Relaxed structures: I-42d ZnGeP2(100) on P63/mmc Na3Sb(10-11)

2 cells of ZnGeP2(100) on 2 of Na3Sb(10-11), with [010] along [1-210]; the film is strained by −1.8% and −2.5% in the plane and +2.1% along its normal. The learned potential PET-MAD placed the film on the substrate, for up to three pairs of terminations. DFT then relaxed up to 6 Å on each side of the interface, with the rest of the substrate held and the rest of the film rigid, and the same atoms of each slab alone.

The interface (36 Ge, 72 Na, 72 P, 24 Sb and 36 Zn atoms), relaxed in r2SCAN+rVV10:
240
Lattice="5.2981 0 0 0 20.969 0 0 0 64" pbc="T T F"
Na 2.653 4.581 7.294
Na 0.004 15.066 7.294
Na 5.296 7.626 7.393
Na 2.647 18.111 7.393
Na 0 0.197 7.63
Na 2.649 10.682 7.63
Sb 2.647 1.788 8.367
Sb 5.296 12.273 8.367
Sb 2.648 7.417 8.844
Sb 5.297 17.902 8.844
Na 5.296 2.711 9.553
Na 2.647 13.195 9.553
Na 0.008 9.645 9.844
Na 2.657 20.129 9.844
Na 2.646 4.611 10.482
Na 5.295 15.096 10.482
Na 5.293 6.674 10.923
Na 2.644 17.159 10.923
Na 2.651 1.814 11.704
Na 2.649 8.781 11.694
Na 0.002 12.298 11.704
Na 0 19.265 11.694
Sb 0 3.902 12.401
Sb 2.649 14.387 12.401
Sb 0 9.479 13.089
Sb 2.649 19.964 13.089
Na 0 1.073 13.778
Na 2.649 4.572 13.776
Na 2.649 11.558 13.778
Na 0 15.056 13.776
Na 0 6.65 14.465
Na 2.649 17.135 14.465
Na 2.649 8.739 15.15
Na 0 19.224 15.15
Na 2.649 0.334 15.839
Na 0 3.832 15.837
Na 0 10.818 15.839
Na 2.649 14.316 15.837
Sb 2.649 5.91 16.527
Sb 0 16.395 16.527
Sb 0 1.003 17.214
Sb 2.649 11.487 17.214
Na 2.649 3.081 17.903
Na 0 6.58 17.902
Na 0 13.566 17.903
Na 2.649 17.064 17.902
Na 2.649 8.658 18.591
Na 0 19.143 18.591
Na 2.649 0.263 19.275
Na 0 10.747 19.275
Na 0 2.341 19.965
Na 2.649 5.84 19.963
Na 2.649 12.826 19.965
Na 0 16.324 19.963
Sb 0 7.918 20.652
Sb 2.649 18.403 20.652
Sb 2.649 3.011 21.34
Sb 0 13.495 21.34
Na 0 5.089 22.029
Na 2.649 8.588 22.027
Na 2.649 15.574 22.029
Na 0 19.072 22.027
Na 2.649 0.182 22.717
Na 0 10.666 22.717
Na 0 2.271 23.401
Na 2.649 12.755 23.401
Na 2.649 4.349 24.09
Na 0 7.848 24.088
Na 0 14.834 24.09
Na 2.649 18.332 24.088
Sb 2.649 9.926 24.778
Sb 0 20.411 24.778
Sb 0 5.019 25.465
Sb 2.649 15.503 25.465
Na 2.556 7.183 26.101
Na 0.114 17.676 26.136
Na 0.007 10.16 26.409
Na 2.593 20.506 26.59
Na 5.249 2.052 26.837
Na 2.691 12.575 26.78
Na 0.194 14.813 27.425
Na 2.421 4.31 27.472
Na 5.086 6.341 28.084
Na 2.922 16.781 28.236
Na 2.52 10.125 28.889
Sb 2.42 1.547 29.064
Sb 5.254 11.897 29.078
Sb 2.409 7.065 29.233
Sb 0.338 17.645 29.244
Na 5.181 20.747 29.435
Na 4.971 8.774 30.191
Na 4.955 15.069 30.643
Na 3.261 4.008 30.734
Na 3.296 18.89 30.922
Ge 1.614 1.568 31.555
Na 0.252 5.76 31.61
Ge 0.631 11.323 31.626
Na 2.937 13.174 31.659
Zn 1.188 17.312 31.737
Zn 2.214 7.82 31.762
P 2.662 10.221 32.245
P 0.176 3.051 32.414
P 0.226 13.324 32.648
P 2.933 16.045 32.581
P 2.927 0.118 32.697
P 2.901 5.787 32.815
P 0.058 8.4 32.97
P 0.051 18.885 32.951
Zn 4.286 1.682 34.01
Zn 1.541 4.264 34.072
Zn 1.555 14.787 34.072
Ge 1.613 9.505 34.242
Ge 4.071 17.369 34.158
Ge 4.15 6.906 34.314
Ge 1.561 20.015 34.268
Zn 4.486 12.382 34.437
P 2.89 2.952 35.504
P 0.174 16.054 35.492
P 0.216 0.396 35.559
P 0.237 5.544 35.566
P 0.296 10.804 35.628
P 2.839 13.495 35.587
P 2.842 18.667 35.616
P 2.868 8.228 35.67
Ge 1.558 1.673 36.928
Ge 4.185 4.265 36.929
Ge 4.208 14.786 36.947
Zn 1.491 17.35 36.945
Zn 4.204 20.007 36.944
Zn 1.515 6.871 36.978
Zn 4.21 9.527 36.999
Ge 1.569 12.155 36.982
P 2.861 0.349 38.342
P 0.226 2.972 38.309
P 2.887 5.595 38.341
P 2.861 10.833 38.342
P 0.226 13.457 38.309
P 2.887 16.079 38.341
P 0.223 8.214 38.373
P 0.223 18.698 38.373
Zn 4.197 1.67 39.726
Zn 1.549 4.275 39.726
Ge 4.199 6.899 39.728
Ge 1.548 9.53 39.727
Zn 4.197 12.155 39.726
Zn 1.549 14.759 39.726
Ge 4.199 17.383 39.728
Ge 1.548 20.014 39.727
P 0.238 0.352 41.114
P 2.872 2.971 41.147
P 0.212 5.591 41.115
P 2.875 8.214 41.083
P 0.238 10.837 41.114
P 2.872 13.456 41.147
P 0.212 16.076 41.115
P 2.875 18.699 41.083
Ge 1.55 1.656 42.501
Ge 4.197 4.287 42.501
Zn 1.548 6.912 42.5
Zn 4.198 9.517 42.5
Ge 1.55 12.141 42.501
Ge 4.197 14.772 42.501
Zn 1.548 17.397 42.5
Zn 4.198 20.002 42.5
P 2.861 0.349 43.889
P 0.226 2.972 43.857
P 2.887 5.595 43.888
P 0.223 8.214 43.921
P 2.861 10.833 43.889
P 0.226 13.457 43.857
P 2.887 16.079 43.888
P 0.223 18.698 43.921
Zn 4.197 1.67 45.274
Zn 1.549 4.275 45.274
Ge 4.199 6.899 45.275
Ge 1.548 9.53 45.275
Zn 4.197 12.155 45.274
Zn 1.549 14.759 45.274
Ge 4.199 17.383 45.275
Ge 1.548 20.014 45.275
P 2.875 8.214 46.63
P 2.875 18.699 46.63
P 0.238 0.352 46.662
P 2.872 2.971 46.694
P 0.212 5.591 46.663
P 0.238 10.837 46.662
P 2.872 13.456 46.694
P 0.212 16.076 46.663
Ge 1.55 1.656 48.049
Ge 4.197 4.287 48.049
Zn 1.548 6.912 48.048
Zn 4.198 9.517 48.048
Ge 1.55 12.141 48.049
Ge 4.197 14.772 48.049
Zn 1.548 17.397 48.048
Zn 4.198 20.002 48.048
P 2.861 0.349 49.437
P 0.226 2.972 49.404
P 2.887 5.595 49.436
P 2.861 10.833 49.437
P 0.226 13.457 49.404
P 2.887 16.079 49.436
P 0.223 8.214 49.468
P 0.223 18.698 49.468
Zn 4.137 1.72 50.785
Ge 4.232 6.874 50.833
Ge 1.558 9.515 50.828
Zn 4.137 12.204 50.785
Ge 4.232 17.359 50.833
Ge 1.558 20 50.828
Zn 1.525 4.302 50.851
Zn 1.525 14.787 50.851
P 0.171 0.379 52.097
P 0.171 10.864 52.097
P 2.847 2.978 52.243
P 2.919 8.193 52.175
P 2.847 13.462 52.243
P 2.919 18.677 52.175
P 0.23 5.618 52.294
P 0.23 16.102 52.294
Ge 1.456 1.645 53.524
Ge 1.456 12.129 53.524
Zn 4.277 9.523 53.58
Zn 4.277 20.007 53.58
Ge 4.14 4.295 53.663
Zn 1.71 6.862 53.698
Ge 4.14 14.779 53.663
Zn 1.71 17.347 53.698
P 2.43 10.408 54.822
P 2.43 20.892 54.822
P 0.828 8.835 54.899
P 0.828 19.319 54.899
P 5.293 2.715 55.014
P 5.293 13.2 55.014
P 3.174 5.754 55.187
P 3.174 16.239 55.187
Zn 1.56 4.271 55.399
Zn 1.56 14.755 55.399
Ge 1.126 10.125 56.762
Ge 1.126 20.61 56.762

The strained slab of I-42d ZnGeP2(100) alone (36 Ge, 72 P and 36 Zn atoms), relaxed in r2SCAN+rVV10:
144
Lattice="5.2981 0 0 0 20.969 0 0 0 40.32" pbc="T T F"
Ge 0.98 0.907 7.345
Ge 0.972 11.383 7.35
Zn 1.544 6.864 8.608
Zn 1.543 17.348 8.607
P 3.157 5.377 8.852
P 3.157 15.861 8.851
P 5.276 8.413 9.038
P 5.275 18.896 9.035
P 0.827 2.3 9.146
P 0.826 12.785 9.144
P 2.403 0.748 9.242
P 2.403 11.233 9.241
Zn 1.686 4.309 10.367
Ge 4.105 6.846 10.382
Zn 1.686 14.794 10.367
Ge 4.104 17.331 10.381
Zn 4.262 1.631 10.486
Ge 1.436 9.489 10.518
Zn 4.263 12.117 10.486
Ge 1.434 19.972 10.517
P 0.2 5.535 11.749
P 0.199 16.02 11.749
P 2.819 8.159 11.799
P 2.818 18.644 11.799
P 0.154 0.268 11.935
P 2.894 2.957 11.864
P 0.154 10.754 11.936
P 2.894 13.442 11.864
Ge 1.537 1.62 13.218
Ge 4.211 4.269 13.216
Zn 1.502 6.838 13.2
Ge 1.537 12.105 13.218
Ge 4.211 14.754 13.216
Zn 1.502 17.323 13.2
Zn 4.113 9.414 13.26
Zn 4.113 19.898 13.26
P 2.842 0.304 14.606
P 0.207 2.927 14.573
P 2.868 5.55 14.605
P 0.205 8.169 14.638
P 2.842 10.789 14.606
P 0.207 13.412 14.573
P 2.868 16.034 14.605
P 0.205 18.653 14.638
Zn 4.178 1.625 15.991
Zn 1.53 4.23 15.991
Ge 4.18 6.854 15.992
Ge 1.529 9.485 15.992
Zn 4.178 12.11 15.991
Zn 1.53 14.714 15.991
Ge 4.18 17.338 15.992
Ge 1.529 19.969 15.992
P 2.856 8.169 17.347
P 2.856 18.654 17.347
P 0.219 0.307 17.379
P 2.854 2.926 17.411
P 0.193 5.546 17.38
P 0.219 10.792 17.379
P 2.854 13.411 17.411
P 0.193 16.031 17.38
Ge 1.531 1.611 18.766
Ge 4.178 4.242 18.766
Zn 1.529 6.867 18.765
Zn 4.179 9.472 18.765
Ge 1.531 12.096 18.766
Ge 4.178 14.727 18.766
Zn 1.529 17.352 18.765
Zn 4.179 19.957 18.765
P 0.207 2.927 20.121
P 0.207 13.412 20.121
P 2.842 0.304 20.154
P 2.868 5.55 20.153
P 0.205 8.169 20.185
P 2.842 10.789 20.154
P 2.868 16.034 20.153
P 0.205 18.653 20.185
Zn 4.178 1.625 21.539
Zn 1.53 4.23 21.539
Ge 4.18 6.854 21.54
Ge 1.529 9.485 21.539
Zn 4.178 12.11 21.539
Zn 1.53 14.714 21.539
Ge 4.18 17.338 21.54
Ge 1.529 19.969 21.539
P 0.219 0.307 22.927
P 0.193 5.546 22.928
P 2.856 8.169 22.895
P 0.219 10.792 22.927
P 0.193 16.031 22.928
P 2.856 18.654 22.895
P 2.854 2.926 22.959
P 2.854 13.411 22.959
Ge 1.531 1.611 24.314
Ge 4.178 4.242 24.313
Zn 1.529 6.867 24.312
Zn 4.179 9.472 24.312
Ge 1.531 12.096 24.314
Ge 4.178 14.727 24.313
Zn 1.529 17.352 24.312
Zn 4.179 19.957 24.312
P 2.842 0.304 25.701
P 0.207 2.927 25.669
P 2.868 5.55 25.701
P 0.205 8.169 25.733
P 2.842 10.789 25.701
P 0.207 13.412 25.669
P 2.868 16.034 25.701
P 0.205 18.653 25.733
Zn 4.118 1.675 27.05
Zn 4.118 12.159 27.05
Zn 1.506 4.257 27.115
Ge 4.213 6.829 27.097
Ge 1.539 9.47 27.093
Zn 1.506 14.742 27.115
Ge 4.213 17.314 27.097
Ge 1.539 19.955 27.093
P 0.152 0.334 28.362
P 2.901 8.148 28.439
P 0.152 10.819 28.362
P 2.901 18.632 28.439
P 2.829 2.933 28.508
P 2.829 13.417 28.508
P 0.211 5.573 28.559
P 0.211 16.057 28.559
Ge 1.437 1.6 29.788
Zn 4.258 9.478 29.845
Ge 1.437 12.084 29.788
Zn 4.258 19.962 29.845
Ge 4.121 4.25 29.927
Ge 4.121 14.734 29.927
Zn 1.691 6.817 29.962
Zn 1.691 17.302 29.962
P 2.411 10.363 31.086
P 2.411 20.847 31.086
P 0.809 8.79 31.164
P 0.809 19.274 31.164
P 5.274 2.67 31.279
P 5.274 13.155 31.279
P 3.155 5.709 31.452
P 3.155 16.194 31.452
Zn 1.541 4.226 31.664
Zn 1.541 14.71 31.664
Ge 1.107 10.08 33.027
Ge 1.107 20.565 33.027

The interface (36 Ge, 72 Na, 72 P, 24 Sb and 36 Zn atoms), relaxed in r2SCAN+rVV10:
240
Lattice="5.2981 0 0 0 20.969 0 0 0 64" pbc="T T F"
Na 5.296 3.069 7.162
Na 2.647 13.554 7.162
Na 5.295 7.26 7.605
Na 2.646 17.744 7.605
Na 2.643 10.279 7.688
Na 5.292 20.763 7.688
Sb 2.643 1.788 8.295
Sb 5.293 12.272 8.295
Sb 2.647 7.512 9.06
Sb 5.296 17.996 9.06
Na 0.002 9.605 9.922
Na 2.651 20.089 9.922
Na 2.644 4.526 9.991
Na 5.293 15.011 9.991
Na 5.293 2.035 10.096
Na 2.644 12.52 10.096
Na 5.292 6.627 11.044
Na 2.643 17.111 11.044
Na 2.648 8.664 11.887
Na 5.297 19.148 11.887
Na 2.648 1.954 11.993
Na 5.297 12.439 11.993
Sb 0 3.902 12.508
Sb 2.649 14.387 12.508
Sb 0 9.479 13.196
Sb 2.649 19.964 13.196
Na 0 1.073 13.885
Na 2.649 4.572 13.883
Na 2.649 11.558 13.885
Na 0 15.056 13.883
Na 0 6.65 14.572
Na 2.649 17.135 14.572
Na 2.649 8.739 15.257
Na 0 19.224 15.257
Na 2.649 0.334 15.946
Na 0 3.832 15.944
Na 0 10.818 15.946
Na 2.649 14.316 15.944
Sb 2.649 5.91 16.634
Sb 0 16.395 16.634
Sb 0 1.003 17.321
Sb 2.649 11.487 17.321
Na 2.649 3.081 18.011
Na 0 6.58 18.009
Na 0 13.566 18.011
Na 2.649 17.064 18.009
Na 2.649 8.658 18.698
Na 0 19.143 18.698
Na 2.649 0.263 19.382
Na 0 10.747 19.382
Na 0 2.341 20.072
Na 2.649 5.84 20.07
Na 2.649 12.826 20.072
Na 0 16.324 20.07
Sb 0 7.918 20.759
Sb 2.649 18.403 20.759
Sb 2.649 3.011 21.447
Sb 0 13.495 21.447
Na 0 5.089 22.136
Na 2.649 8.588 22.134
Na 2.649 15.574 22.136
Na 0 19.072 22.134
Na 2.649 0.182 22.824
Na 0 10.666 22.824
Na 0 2.271 23.508
Na 2.649 12.755 23.508
Na 2.649 4.349 24.197
Na 0 7.848 24.196
Na 0 14.834 24.197
Na 2.649 18.332 24.196
Sb 2.649 9.926 24.885
Sb 0 20.411 24.885
Sb 0 5.019 25.572
Sb 2.649 15.503 25.572
Na 2.517 7.143 26.142
Na 0.048 17.488 26.166
Na 2.665 0.01 26.296
Na 0.01 10.613 26.26
Na 5.154 2.237 26.946
Na 2.695 12.854 27.258
Na 2.35 4.409 27.805
Na 0.12 14.792 27.895
Na 5.011 6.61 28.138
Na 2.749 17.152 28.149
Na 0.292 20.239 28.275
Na 2.55 10.065 28.372
Sb 0.081 11.88 29.015
Sb 2.359 1.497 29.121
Sb 2.313 7.184 29.325
Sb 0.114 17.49 29.466
Na 4.68 9.041 30.425
Na 4.817 2.427 30.612
Na 3.586 19.764 30.622
Na 3.57 5.223 31.293
Ge 1.597 11.12 31.328
Na 3.041 15.839 31.291
Na 5.019 13.459 31.563
Ge 1.897 1.416 31.779
Zn 1.936 7.462 31.856
Zn 1.009 17.697 31.916
P 0.216 0.156 32.482
P 2.477 13.12 32.67
P 3.122 2.978 32.888
P 0.532 5.759 32.869
P 2.881 18.636 32.917
P 5.131 10.261 33.016
P 0.031 15.865 33.016
P 3.482 8.663 33.142
Zn 4.433 1.46 34.246
Zn 4.017 12.028 34.184
Ge 1.692 4.252 34.269
Ge 1.486 14.564 34.274
Ge 4.023 17.247 34.348
Zn 1.487 19.917 34.283
Ge 4.431 6.915 34.367
Zn 1.553 9.46 34.413
P 0.325 2.914 35.631
P 3.025 5.545 35.623
P 0.138 13.284 35.639
P 2.906 0.267 35.653
P 2.784 15.878 35.702
P 0.145 18.583 35.659
P 2.852 10.787 35.778
P 0.369 8.098 35.861
Ge 1.591 1.569 37.052
Zn 4.244 4.17 37.064
Zn 1.662 6.709 37.135
Ge 4.216 9.431 37.086
Ge 1.508 12.085 37.086
Zn 4.211 14.659 37.069
Zn 1.519 17.295 37.057
Ge 4.194 19.905 37.062
P 0.236 0.252 38.429
P 0.236 10.736 38.429
P 2.872 2.875 38.462
P 0.234 5.494 38.494
P 2.897 8.114 38.461
P 2.872 13.359 38.462
P 0.234 15.979 38.494
P 2.897 18.598 38.461
Zn 4.208 1.553 39.847
Ge 1.558 4.179 39.848
Ge 4.209 6.81 39.848
Zn 1.56 9.433 39.847
Zn 4.208 12.038 39.847
Ge 1.558 14.663 39.848
Ge 4.209 17.294 39.848
Zn 1.56 19.918 39.847
P 0.248 2.871 41.235
P 2.885 5.494 41.203
P 0.223 8.117 41.236
P 0.248 13.356 41.235
P 2.885 15.978 41.203
P 0.223 18.601 41.236
P 2.883 0.252 41.267
P 2.883 10.737 41.267
Ge 1.56 1.567 42.622
Zn 4.209 4.191 42.621
Zn 1.559 6.796 42.621
Ge 4.207 9.421 42.622
Ge 1.56 12.052 42.622
Zn 4.209 14.675 42.621
Zn 1.559 17.28 42.621
Ge 4.207 19.905 42.622
P 0.236 0.252 43.977
P 2.872 2.875 44.01
P 0.234 5.494 44.041
P 2.897 8.114 44.009
P 0.236 10.736 43.977
P 2.872 13.359 44.01
P 0.234 15.979 44.041
P 2.897 18.598 44.009
Zn 4.208 1.553 45.395
Ge 1.558 4.179 45.395
Ge 4.209 6.81 45.396
Zn 1.56 9.433 45.395
Zn 4.208 12.038 45.395
Ge 1.558 14.663 45.395
Ge 4.209 17.294 45.396
Zn 1.56 19.918 45.395
P 2.883 0.252 46.815
P 0.248 2.871 46.783
P 2.885 5.494 46.751
P 0.223 8.117 46.784
P 2.883 10.737 46.815
P 0.248 13.356 46.783
P 2.885 15.978 46.751
P 0.223 18.601 46.784
Ge 1.56 1.567 48.17
Zn 4.209 4.191 48.168
Zn 1.559 6.796 48.169
Ge 4.207 9.421 48.169
Ge 1.56 12.052 48.17
Zn 4.209 14.675 48.168
Zn 1.559 17.28 48.169
Ge 4.207 19.905 48.169
P 0.236 0.252 49.525
P 0.236 10.736 49.525
P 2.872 2.875 49.557
P 0.234 5.494 49.589
P 2.897 8.114 49.557
P 2.872 13.359 49.557
P 0.234 15.979 49.589
P 2.897 18.598 49.557
Zn 4.147 1.504 50.906
Ge 1.568 4.193 50.949
Zn 4.147 11.988 50.906
Ge 1.568 14.678 50.949
Ge 4.242 6.834 50.953
Zn 1.535 9.406 50.971
Ge 4.242 17.319 50.953
Zn 1.535 19.89 50.971
P 0.181 2.845 52.218
P 0.181 13.329 52.218
P 2.93 5.516 52.295
P 2.93 16 52.295
P 2.858 0.246 52.364
P 0.241 8.09 52.415
P 2.858 10.731 52.364
P 0.241 18.575 52.415
Ge 1.466 1.579 53.644
Ge 1.466 12.063 53.644
Zn 4.287 4.186 53.701
Zn 4.287 14.67 53.701
Zn 1.72 6.846 53.818
Ge 4.15 9.414 53.783
Zn 1.72 17.331 53.818
Ge 4.15 19.898 53.783
P 2.441 3.301 54.942
P 2.441 13.785 54.942
P 0.838 4.873 55.02
P 0.838 15.358 55.02
P 0.005 0.508 55.135
P 0.005 10.993 55.135
P 3.184 7.954 55.308
P 3.184 18.439 55.308
Zn 1.57 9.438 55.52
Zn 1.57 19.922 55.52
Ge 1.136 3.583 56.883
Ge 1.136 14.068 56.883

The interface (36 Ge, 72 Na, 72 P, 24 Sb and 36 Zn atoms), relaxed in r2SCAN+rVV10:
240
Lattice="5.2981 0 0 0 20.969 0 0 0 64" pbc="T T F"
Na 2.653 4.581 6.938
Na 0.004 15.066 6.938
Na 5.296 7.626 7.037
Na 2.647 18.111 7.037
Na 0 0.197 7.274
Na 2.649 10.682 7.274
Sb 2.647 1.788 8.011
Sb 5.296 12.273 8.011
Sb 2.648 7.417 8.488
Sb 5.297 17.902 8.488
Na 5.296 2.711 9.197
Na 2.647 13.195 9.197
Na 0.008 9.645 9.488
Na 2.657 20.129 9.488
Na 2.646 4.611 10.126
Na 5.295 15.096 10.126
Na 5.293 6.674 10.567
Na 2.644 17.159 10.567
Na 2.651 1.814 11.348
Na 2.649 8.781 11.338
Na 0.002 12.298 11.348
Na 0 19.265 11.338
Sb 0 3.902 12.045
Sb 2.649 14.387 12.045
Sb 0 9.479 12.732
Sb 2.649 19.964 12.732
Na 0 1.073 13.422
Na 2.649 4.572 13.42
Na 2.649 11.558 13.422
Na 0 15.056 13.42
Na 0 6.65 14.109
Na 2.649 17.135 14.109
Na 2.649 8.739 14.794
Na 0 19.224 14.794
Na 2.649 0.334 15.483
Na 0 3.832 15.481
Na 0 10.818 15.483
Na 2.649 14.316 15.481
Sb 2.649 5.91 16.171
Sb 0 16.395 16.171
Sb 0 1.003 16.858
Sb 2.649 11.487 16.858
Na 2.649 3.081 17.547
Na 0 6.58 17.546
Na 0 13.566 17.547
Na 2.649 17.064 17.546
Na 2.649 8.658 18.235
Na 0 19.143 18.235
Na 2.649 0.263 18.919
Na 0 10.747 18.919
Na 0 2.341 19.608
Na 2.649 5.84 19.607
Na 2.649 12.826 19.608
Na 0 16.324 19.607
Sb 0 7.918 20.296
Sb 2.649 18.403 20.296
Sb 2.649 3.011 20.984
Sb 0 13.495 20.984
Na 0 5.089 21.673
Na 2.649 8.588 21.671
Na 2.649 15.574 21.673
Na 0 19.072 21.671
Na 2.649 0.182 22.361
Na 0 10.666 22.361
Na 0 2.271 23.045
Na 2.649 12.755 23.045
Na 2.649 4.349 23.734
Na 0 7.848 23.733
Na 0 14.834 23.734
Na 2.649 18.332 23.733
Sb 2.649 9.926 24.422
Sb 0 20.411 24.422
Sb 0 5.019 25.109
Sb 2.649 15.503 25.109
Na 5.296 17.538 25.556
Na 2.634 0.122 25.737
Na 0.012 10.619 25.714
Na 2.683 7.102 25.852
Na 2.649 12.662 26.435
Na 5.285 2.17 26.515
Na 2.669 4.234 27.008
Na 5.257 14.695 26.996
Na 2.72 9.783 27.723
Na 5.194 20.271 27.973
Na 0.07 6.333 28.061
Sb 0.06 12.025 28.343
Sb 2.575 1.425 28.419
Na 2.486 16.582 29.082
Sb 2.744 7.193 29.35
Na 2.721 12.194 29.722
Na 5.182 1.788 30.05
Na 0.158 9.065 30.072
Na 2.629 4.33 30.254
Na 2.464 19.699 30.39
Sb 5.081 17.674 30.463
Na 5.27 14.353 30.728
P 1.613 0.873 32.237
P 1.68 11.293 32.193
P 3.223 2.445 32.358
P 3.281 12.877 32.386
Zn 5.07 17.097 33.016
Ge 2.043 14.73 33.4
Ge 2.082 4.204 33.608
Zn 0.338 6.05 33.643
Ge 5.192 12.042 33.627
Ge 5.125 1.579 33.687
Zn 2.313 9.64 33.665
Zn 2.193 20.172 33.772
P 3.776 15.835 34.635
P 1.079 18.402 34.726
P 3.78 5.279 34.803
P 1.198 7.943 34.771
P 3.928 0.077 34.938
P 3.964 10.571 34.915
P 1.125 13.343 35.039
P 1.089 2.808 35.135
Ge 2.529 17.139 36.095
Ge 2.582 6.697 36.185
Zn 2.516 11.933 36.234
Zn 2.508 1.388 36.28
Ge 5.202 9.234 36.268
Zn 5.023 14.659 36.264
Ge 5.177 19.674 36.272
Zn 5.049 4.137 36.4
P 1.162 0.074 37.644
P 1.232 5.431 37.626
P 3.84 7.973 37.607
P 1.201 10.586 37.632
P 1.208 15.895 37.596
P 3.78 18.418 37.574
P 3.79 2.723 37.692
P 3.817 13.237 37.668
Ge 5.143 1.419 39.018
Ge 2.496 4.05 39.018
Zn 5.145 6.674 39.017
Zn 2.495 9.278 39.017
Ge 5.143 11.904 39.018
Ge 2.496 14.534 39.018
Zn 5.145 17.158 39.017
Zn 2.495 19.763 39.017
P 3.833 0.112 40.405
P 1.172 2.734 40.373
P 3.808 5.357 40.406
P 1.17 7.977 40.437
P 3.833 10.596 40.405
P 1.172 13.219 40.373
P 3.808 15.842 40.406
P 1.17 18.462 40.437
Zn 2.496 1.431 41.791
Zn 5.144 4.036 41.791
Ge 2.494 6.661 41.791
Ge 5.145 9.292 41.792
Zn 2.496 11.916 41.791
Zn 5.144 14.521 41.791
Ge 2.494 17.146 41.791
Ge 5.145 19.777 41.792
P 3.821 7.977 43.147
P 3.821 18.461 43.147
P 1.159 0.115 43.18
P 3.819 2.735 43.211
P 1.184 5.354 43.179
P 1.159 10.6 43.18
P 3.819 13.219 43.211
P 1.184 15.839 43.179
Ge 5.143 1.419 44.565
Ge 2.496 4.05 44.566
Zn 5.145 6.674 44.564
Zn 2.495 9.278 44.564
Ge 5.143 11.904 44.565
Ge 2.496 14.534 44.566
Zn 5.145 17.158 44.564
Zn 2.495 19.763 44.564
P 1.172 2.734 45.921
P 1.172 13.219 45.921
P 3.833 0.112 45.953
P 3.808 5.357 45.953
P 1.17 7.977 45.985
P 3.833 10.596 45.953
P 3.808 15.842 45.953
P 1.17 18.462 45.985
Zn 2.496 1.431 47.338
Zn 5.144 4.036 47.338
Ge 2.494 6.661 47.339
Ge 5.145 9.292 47.34
Zn 2.496 11.916 47.338
Zn 5.144 14.521 47.338
Ge 2.494 17.146 47.339
Ge 5.145 19.777 47.34
P 1.159 0.115 48.727
P 1.184 5.354 48.726
P 3.821 7.977 48.695
P 1.159 10.6 48.727
P 1.184 15.839 48.726
P 3.821 18.461 48.695
P 3.819 2.735 48.759
P 3.819 13.219 48.759
Ge 5.143 1.419 50.113
Ge 2.496 4.05 50.113
Zn 5.145 6.674 50.112
Zn 2.495 9.278 50.112
Ge 5.143 11.904 50.113
Ge 2.496 14.534 50.113
Zn 5.145 17.158 50.112
Zn 2.495 19.763 50.112
P 1.21 2.71 51.447
P 1.21 13.195 51.447
P 3.818 0.082 51.499
P 3.779 5.416 51.505
P 1.159 7.976 51.534
P 3.818 10.566 51.499
P 3.779 15.9 51.505
P 1.159 18.46 51.534
Zn 5.216 4.083 52.764
Zn 5.216 14.567 52.764
Zn 2.475 1.375 52.916
Ge 2.428 6.691 52.946
Ge 5.12 9.248 52.897
Zn 2.475 11.86 52.916
Ge 2.428 17.175 52.946
Ge 5.12 19.732 52.897
P 3.928 2.762 54.085
P 3.928 13.246 54.085
P 1.044 0.09 54.3
P 1.255 5.245 54.312
P 1.044 10.574 54.3
P 1.255 15.729 54.312
P 3.793 7.969 54.362
P 3.793 18.454 54.362
Zn 4.629 5.979 55.342
Zn 4.629 16.463 55.342
Zn 2.792 9.773 55.529
Zn 2.792 20.258 55.529
Ge 5.203 1.627 55.639
Ge 2.921 4.166 55.603
Ge 5.203 12.112 55.639
Ge 2.921 14.651 55.603
P 1.843 2.48 56.987
P 1.843 12.964 56.987
P 3.434 0.885 57.089
P 3.434 11.37 57.089
